Relaxed structures: P21/m MoTe2(001) on Fm-3m TaN(100)

4 cells of MoTe2(001) on 9 of TaN(100), with [010] along [01-3]; the film is strained by +1.7% and −3.8% in the plane and +1.9% along its normal. The learned potential PET-MAD placed the film on the substrate, for up to three pairs of terminations. DFT then relaxed up to 6 Å on each side of the interface, with the rest of the substrate held and the rest of the film rigid, and the same atoms of each slab alone.

The interface (16 Mo, 54 N, 54 Ta and 32 Te atoms), relaxed in r2SCAN+rVV10:
156
Lattice="3.1032 6.2063 0 -12.4126 3.1032 0 0 0 38.4" pbc="T T F"
N -9.587 3.003 6.625
N -6.484 3.003 6.625
N -3.381 3.003 6.625
N -0.277 3.003 6.625
N -9.587 6.106 6.625
N -6.484 6.106 6.625
N -3.381 6.106 6.625
N -0.277 6.106 6.625
N 2.826 6.106 6.625
Ta -4.934 1.448 6.986
Ta -1.831 1.448 6.986
Ta -11.14 4.551 6.986
Ta -8.037 4.551 6.986
Ta -4.934 4.551 6.986
Ta -1.831 4.551 6.986
Ta 1.272 4.551 6.986
Ta -8.037 7.654 6.986
Ta -4.934 7.654 6.986
Ta -9.547 3.025 8.912
Ta -6.444 3.025 8.912
Ta -3.341 3.025 8.912
Ta -0.238 3.025 8.912
Ta -9.547 6.128 8.912
Ta -6.444 6.128 8.912
Ta -3.341 6.128 8.912
Ta -0.238 6.128 8.912
Ta 2.865 6.128 8.912
N -4.892 1.476 9.163
N -1.789 1.476 9.163
N -11.098 4.58 9.163
N -7.995 4.58 9.163
N -4.892 4.579 9.163
N -1.789 4.579 9.163
N 1.314 4.579 9.163
N -7.995 7.683 9.163
N -4.892 7.683 9.163
N -9.61 3.011 11.166
N -6.507 3.011 11.166
N -3.404 3.011 11.166
N -0.301 3.011 11.166
N -9.61 6.114 11.166
N -6.507 6.114 11.166
N -3.404 6.114 11.166
N -0.301 6.114 11.166
N 2.802 6.114 11.166
Ta -4.947 1.462 11.378
Ta -1.844 1.462 11.378
Ta -11.154 4.565 11.378
Ta -8.05 4.565 11.378
Ta -4.947 4.565 11.378
Ta -1.844 4.565 11.378
Ta 1.259 4.565 11.378
Ta -8.05 7.668 11.378
Ta -4.947 7.668 11.378
Ta -9.34 3.241 13.34
Ta -0.016 3.234 13.349
Ta -0.01 6.338 13.331
Ta -6.226 6.354 13.338
Ta -0.015 0.138 13.355
Ta -6.22 3.231 13.351
Ta -3.139 3.228 13.35
Ta -9.348 6.352 13.351
Ta -3.153 6.365 13.358
N -4.684 1.667 13.636
N -1.578 1.68 13.621
N -7.799 4.793 13.608
N -4.689 4.792 13.638
N -1.6 4.798 13.562
N -7.801 7.887 13.637
N -10.89 4.785 13.661
N 1.526 4.792 13.654
N -4.697 7.903 13.661
N -6.343 3.141 15.626
N -0.136 3.117 15.603
N -9.417 3.215 15.584
N -3.186 3.291 15.585
N -6.302 6.21 15.567
N -0.146 6.327 15.582
N -0.088 0.055 15.715
Ta -1.54 4.738 15.748
N -9.339 6.312 15.723
N -3.149 6.288 15.712
Ta -1.764 1.613 15.836
Ta -7.813 4.64 15.82
Ta -4.742 1.742 15.889
Ta -4.784 4.74 15.88
Ta 1.391 4.729 15.865
Ta -10.968 4.765 15.898
Ta -7.716 7.804 15.861
Ta -4.817 7.786 15.877
Ta -3.093 3.068 17.812
Ta 0.03 3.134 17.817
Ta -9.234 3.173 17.849
N -1.62 4.735 17.83
Ta 0.02 6.222 17.844
Ta -6.026 3.207 17.907
Ta -12.322 3.261 17.921
N -7.804 4.794 17.939
Ta -9.569 6.309 17.929
Ta -6.327 6.328 17.854
Ta -3.282 6.363 17.938
N -1.512 1.574 18.002
N -7.876 7.835 18.028
N -4.656 1.517 18.076
N -4.613 4.768 18.073
N 1.543 4.798 18.105
N -4.638 7.92 18.099
N -10.832 4.684 18.163
Te -1.72 3.217 20.471
Te -8.733 3.245 20.614
Te -6.926 6.292 20.708
Te -0.014 6.276 20.691
Te -5.263 3.232 21.052
Te -12.159 3.291 21.053
Te -10.494 6.328 21.118
Te -3.552 6.383 21.07
Mo -1.755 1.527 22.488
Mo -0.327 4.317 22.497
Mo -7.319 4.359 22.538
Mo -3.068 4.083 22.618
Mo -5.618 7.702 22.557
Mo -10.061 4.041 22.718
Mo -8.389 7.326 22.67
Mo -1.424 7.29 22.657
Te -5.149 5.344 24.043
Te 1.818 5.369 24.005
Te -6.633 2.24 24.169
Te 0.301 2.228 24.164
Te -3.185 2.297 24.638
Te -8.666 5.404 24.608
Te -1.677 5.366 24.554
Te -7.058 8.465 24.714
Te -0.738 0.84 27.735
Te -6.168 3.943 27.735
Te 0.814 3.943 27.735
Te -4.616 7.046 27.735
Te -9.655 3.932 28.316
Te -2.673 3.932 28.316
Te -8.104 7.035 28.316
Te -1.121 7.035 28.316
Mo -7.547 2.682 29.697
Mo -0.565 2.682 29.697
Mo -5.995 5.785 29.697
Mo 0.987 5.785 29.697
Mo -11.793 3.078 29.899
Mo -4.811 3.078 29.899
Mo -10.242 6.182 29.899
Mo -3.26 6.182 29.899
Te -2.705 1.828 31.305
Te -8.135 4.931 31.305
Te -1.153 4.931 31.305
Te -6.584 8.034 31.305
Te -6.185 1.818 31.859
Te 0.797 1.818 31.859
Te -4.634 4.921 31.859
Te 2.348 4.921 31.859

The slab of Fm-3m TaN(100) alone (54 N and 54 Ta atoms), relaxed in r2SCAN+rVV10:
108
Lattice="3.1032 6.2063 0 -12.4126 3.1032 0 0 0 25.6" pbc="T T F"
N -9.587 3.003 7.038
N -6.484 3.003 7.038
N -3.381 3.003 7.038
N -0.277 3.003 7.038
N -9.587 6.106 7.038
N -6.484 6.106 7.038
N -3.381 6.106 7.038
N -0.277 6.106 7.038
N 2.826 6.106 7.038
Ta -4.934 1.448 7.399
Ta -1.831 1.448 7.399
Ta -11.14 4.551 7.399
Ta -8.037 4.551 7.399
Ta -4.934 4.551 7.399
Ta -1.831 4.551 7.399
Ta 1.272 4.551 7.399
Ta -8.037 7.654 7.399
Ta -4.934 7.654 7.399
Ta -9.547 3.025 9.324
Ta -6.444 3.025 9.324
Ta -3.341 3.025 9.324
Ta -0.238 3.025 9.324
Ta -9.547 6.128 9.324
Ta -6.444 6.128 9.324
Ta -3.341 6.128 9.324
Ta -0.238 6.128 9.324
Ta 2.865 6.128 9.324
N -4.892 1.476 9.575
N -1.789 1.476 9.575
N -11.098 4.58 9.575
N -7.995 4.58 9.575
N -4.892 4.579 9.575
N -1.789 4.579 9.575
N 1.314 4.579 9.575
N -7.995 7.683 9.575
N -4.892 7.683 9.575
N -9.61 3.011 11.579
N -6.507 3.011 11.579
N -3.404 3.011 11.579
N -0.301 3.011 11.579
N -9.61 6.114 11.579
N -6.507 6.114 11.579
N -3.404 6.114 11.579
N -0.301 6.114 11.579
N 2.802 6.114 11.579
Ta -4.947 1.462 11.79
Ta -1.844 1.462 11.79
Ta -11.154 4.565 11.79
Ta -8.05 4.565 11.79
Ta -4.947 4.565 11.79
Ta -1.844 4.565 11.79
Ta 1.259 4.565 11.79
Ta -8.05 7.668 11.79
Ta -4.947 7.668 11.79
Ta -0.02 0.14 13.755
Ta -9.325 3.24 13.755
Ta -6.221 3.237 13.755
Ta -3.123 3.244 13.755
Ta -0.015 3.239 13.755
Ta -9.324 6.34 13.755
Ta -6.226 6.346 13.755
Ta -3.118 6.343 13.755
Ta -0.015 6.34 13.755
N -4.676 1.681 14.049
N -1.578 1.687 14.047
N -10.883 4.784 14.048
N -7.779 4.785 14.048
N -4.682 4.79 14.048
N -1.573 4.784 14.048
N 1.53 4.785 14.048
N -7.784 7.893 14.048
N -4.676 7.888 14.048
N -0.111 0.066 16.03
N -9.406 3.166 16.03
N -6.305 3.159 16.03
N -3.212 3.173 16.031
N -0.098 3.163 16.029
N -9.407 6.264 16.031
N -6.316 6.275 16.029
N -3.201 6.266 16.031
N -0.097 6.265 16.03
Ta -4.752 1.614 16.249
Ta -1.654 1.622 16.247
Ta -10.964 4.716 16.248
Ta -7.853 4.717 16.249
Ta -4.76 4.725 16.247
Ta -1.65 4.717 16.248
Ta 1.452 4.715 16.249
Ta -7.86 7.829 16.247
Ta -4.757 7.819 16.248
Ta -0.045 0.108 18.179
Ta -9.353 3.218 18.179
Ta -6.255 3.211 18.178
Ta -3.151 3.212 18.18
Ta -0.043 3.218 18.179
Ta -9.359 6.316 18.178
Ta -6.253 6.314 18.179
Ta -3.144 6.321 18.18
Ta -0.052 6.317 18.178
N -4.704 1.663 18.572
N -1.602 1.662 18.56
N -10.913 4.763 18.566
N -7.807 4.764 18.568
N -4.704 4.766 18.562
N -1.604 4.76 18.567
N 1.502 4.767 18.567
N -7.807 7.868 18.563
N -4.707 7.864 18.564

The strained slab of P21/m MoTe2(001) alone (16 Mo and 32 Te atoms), relaxed in r2SCAN+rVV10:
48
Lattice="3.1032 6.2063 0 -12.4126 3.1032 0 0 0 25.6" pbc="T T F"
Te -8.075 2.5 7.15
Te -1.091 2.5 7.151
Te -6.521 5.602 7.153
Te 0.462 5.602 7.153
Te -4.613 2.541 7.724
Te -10.044 5.644 7.725
Te -3.06 5.645 7.727
Te -8.492 8.747 7.724
Mo -1.297 0.673 9.113
Mo -6.73 3.772 9.112
Mo 0.253 3.773 9.113
Mo -5.176 6.88 9.112
Mo -9.461 3.356 9.308
Mo -2.478 3.353 9.308
Mo -7.909 6.459 9.308
Mo -0.925 6.461 9.308
Te -11.574 4.592 10.685
Te -4.593 4.591 10.682
Te -10.023 7.695 10.683
Te -3.04 7.694 10.685
Te -2.687 1.53 11.274
Te -8.119 4.635 11.272
Te -1.137 4.635 11.271
Te -6.568 7.737 11.272
Te -0.394 0.188 14.264
Te -5.824 3.292 14.264
Te 1.158 3.292 14.264
Te -4.273 6.395 14.264
Te -9.311 3.281 14.845
Te -2.329 3.281 14.845
Te -7.76 6.384 14.845
Te -0.778 6.384 14.845
Mo -7.203 2.031 16.226
Mo -0.221 2.031 16.226
Mo -5.651 5.134 16.226
Mo 1.331 5.134 16.226
Mo -4.467 2.427 16.428
Mo -9.898 5.53 16.428
Mo -2.916 5.53 16.428
Mo -8.346 8.633 16.428
Te -2.361 1.176 17.834
Te -7.791 4.279 17.834
Te -0.809 4.279 17.834
Te -6.24 7.383 17.834
Te -11.272 4.27 18.388
Te -4.29 4.27 18.388
Te -9.721 7.373 18.388
Te -2.738 7.373 18.388

The interface (16 Mo, 54 N, 54 Ta and 32 Te atoms), relaxed in r2SCAN+rVV10:
156
Lattice="3.1032 6.2063 0 -12.4126 3.1032 0 0 0 38.4" pbc="T T F"
N -9.587 3.003 6.618
N -6.484 3.003 6.618
N -3.381 3.003 6.618
N -0.277 3.003 6.618
N -9.587 6.106 6.618
N -6.484 6.106 6.618
N -3.381 6.106 6.618
N -0.277 6.106 6.618
N 2.826 6.106 6.618
Ta -4.934 1.448 6.979
Ta -1.831 1.448 6.979
Ta -11.14 4.551 6.979
Ta -8.037 4.551 6.979
Ta -4.934 4.551 6.979
Ta -1.831 4.551 6.979
Ta 1.272 4.551 6.979
Ta -8.037 7.654 6.979
Ta -4.934 7.654 6.979
Ta -9.547 3.025 8.904
Ta -6.444 3.025 8.904
Ta -3.341 3.025 8.904
Ta -0.238 3.025 8.904
Ta -9.547 6.128 8.904
Ta -6.444 6.128 8.904
Ta -3.341 6.128 8.904
Ta -0.238 6.128 8.904
Ta 2.865 6.128 8.904
N -4.892 1.476 9.155
N -1.789 1.476 9.155
N -11.098 4.58 9.155
N -7.995 4.58 9.155
N -4.892 4.579 9.155
N -1.789 4.579 9.155
N 1.314 4.579 9.155
N -7.995 7.683 9.155
N -4.892 7.683 9.155
N -9.61 3.011 11.159
N -6.507 3.011 11.159
N -3.404 3.011 11.159
N -0.301 3.011 11.159
N -9.61 6.114 11.159
N -6.507 6.114 11.159
N -3.404 6.114 11.159
N -0.301 6.114 11.159
N 2.802 6.114 11.159
Ta -4.947 1.462 11.37
Ta -1.844 1.462 11.37
Ta -11.154 4.565 11.37
Ta -8.05 4.565 11.37
Ta -4.947 4.565 11.37
Ta -1.844 4.565 11.37
Ta 1.259 4.565 11.37
Ta -8.05 7.668 11.37
Ta -4.947 7.668 11.37
Ta -0.064 0.144 13.342
Ta -9.327 3.238 13.338
Ta -6.249 3.25 13.347
Ta -3.12 3.246 13.332
Ta -0.047 3.257 13.345
Ta -9.328 6.326 13.322
Ta -6.222 6.337 13.347
Ta -3.138 6.342 13.328
Ta -0.02 6.341 13.348
N -4.692 1.687 13.593
N -10.918 4.789 13.592
N -7.791 4.793 13.647
N -4.687 4.777 13.627
N 1.514 4.771 13.646
N -7.804 7.893 13.586
N -4.684 7.886 13.646
N -1.594 1.694 13.662
N -1.591 4.799 13.655
N -0.044 0.135 15.637
N -9.423 3.087 15.566
N -3.239 3.179 15.57
N -9.411 6.272 15.572
N -3.216 6.357 15.583
N -6.255 3.211 15.68
N -0.064 3.203 15.711
N -6.33 6.258 15.65
N -0.133 6.273 15.672
Ta -4.768 1.639 15.815
Ta -10.831 4.711 15.805
Ta -7.9 7.743 15.79
Ta -1.675 1.659 15.888
Ta -7.894 4.667 15.875
Ta -1.759 4.731 15.87
Ta -4.701 4.809 15.88
Ta 1.488 4.768 15.886
Ta -4.774 7.849 15.889
Ta -0.152 0.098 17.815
Ta -9.396 3.242 17.82
Ta -3.186 3.156 17.839
Ta -9.369 6.311 17.85
N -4.71 1.635 17.927
Ta -6.5 3.233 17.93
Ta -0.15 3.21 17.925
N -11.001 4.781 17.933
Ta -3.05 6.239 17.859
Ta -6.132 6.329 17.91
Ta 0.141 6.278 17.902
N -7.815 7.881 17.905
N -4.744 4.67 18.047
N 1.502 4.662 18.135
N -1.531 4.767 18.078
N -7.827 4.867 18.085
N -4.695 7.83 18.114
N -1.594 1.683 18.158
Te -10.698 3.193 20.489
Te -3.698 3.152 20.604
Te -9.311 6.325 20.698
Te -2.412 6.325 20.712
Te -0.273 3.118 21.061
Te -7.174 3.183 21.068
Te -5.786 6.233 21.069
Te 1.172 6.282 21.119
Mo -5.113 2.054 22.536
Mo -10.674 4.881 22.5
Mo -8.997 8.293 22.495
Mo -3.715 4.898 22.55
Mo -6.258 8.528 22.636
Mo -2.377 2.356 22.718
Mo -7.908 5.325 22.676
Mo -0.942 5.296 22.674
Te 1.265 4.143 24.01
Te -4.172 7.259 24.045
Te -0.32 1.069 24.169
Te -5.792 4.163 24.179
Te -3.777 1.008 24.613
Te -7.661 7.253 24.569
Te -9.252 4.111 24.656
Te -2.276 4.147 24.709
Te -6.901 2.754 27.744
Te 0.081 2.754 27.744
Te -5.349 5.857 27.744
Te 1.633 5.857 27.744
Te -10.411 2.767 28.316
Te -3.429 2.767 28.316
Te -8.86 5.87 28.316
Te -1.878 5.87 28.316
Mo -0.101 0.91 29.707
Mo -5.531 4.013 29.707
Mo 1.451 4.013 29.707
Mo -3.98 7.117 29.707
Mo -8.269 3.615 29.904
Mo -1.287 3.615 29.904
Mo -6.717 6.719 29.904
Mo 0.265 6.719 29.904
Te -4.944 1.76 31.314
Te -10.374 4.864 31.314
Te -3.392 4.864 31.314
Te -8.823 7.967 31.314
Te -1.465 1.773 31.864
Te -6.895 4.877 31.864
Te 0.087 4.876 31.864
Te -5.344 7.98 31.864

The strained slab of P21/m MoTe2(001) alone (16 Mo and 32 Te atoms), relaxed in r2SCAN+rVV10:
48
Lattice="3.1032 6.2063 0 -12.4126 3.1032 0 0 0 25.6" pbc="T T F"
Te -10.871 3.125 7.172
Te -3.889 3.123 7.17
Te -9.318 6.225 7.169
Te -2.338 6.226 7.171
Te -7.354 3.084 7.755
Te -0.372 3.083 7.755
Te -5.801 6.186 7.752
Te 1.18 6.185 7.752
Mo -5.232 1.852 9.129
Mo -10.66 4.958 9.128
Mo -3.68 4.955 9.127
Mo -9.112 8.056 9.127
Mo -2.499 2.279 9.336
Mo -7.925 5.391 9.338
Mo -0.944 5.39 9.338
Mo -6.378 8.486 9.337
Te -0.376 1.047 10.697
Te -5.806 4.152 10.699
Te 1.175 4.152 10.701
Te -4.256 7.253 10.699
Te -3.854 1.018 11.3
Te -9.281 4.119 11.296
Te -2.3 4.119 11.296
Te -7.733 7.225 11.3
Te -7.053 2.797 14.275
Te -0.071 2.797 14.275
Te -5.502 5.9 14.275
Te 1.48 5.9 14.275
Te -10.564 2.81 14.848
Te -3.582 2.81 14.848
Te -9.012 5.913 14.848
Te -2.03 5.913 14.848
Mo -0.253 0.953 16.238
Mo -5.684 4.056 16.238
Mo 1.298 4.056 16.238
Mo -4.132 7.16 16.238
Mo -8.421 3.659 16.436
Mo -1.439 3.659 16.436
Mo -6.87 6.762 16.436
Mo 0.112 6.762 16.436
Te -5.096 1.803 17.846
Te -10.527 4.907 17.846
Te -3.545 4.907 17.846
Te -8.975 8.01 17.846
Te -1.617 1.816 18.396
Te -7.048 4.919 18.396
Te -0.066 4.919 18.396
Te -5.496 8.023 18.396
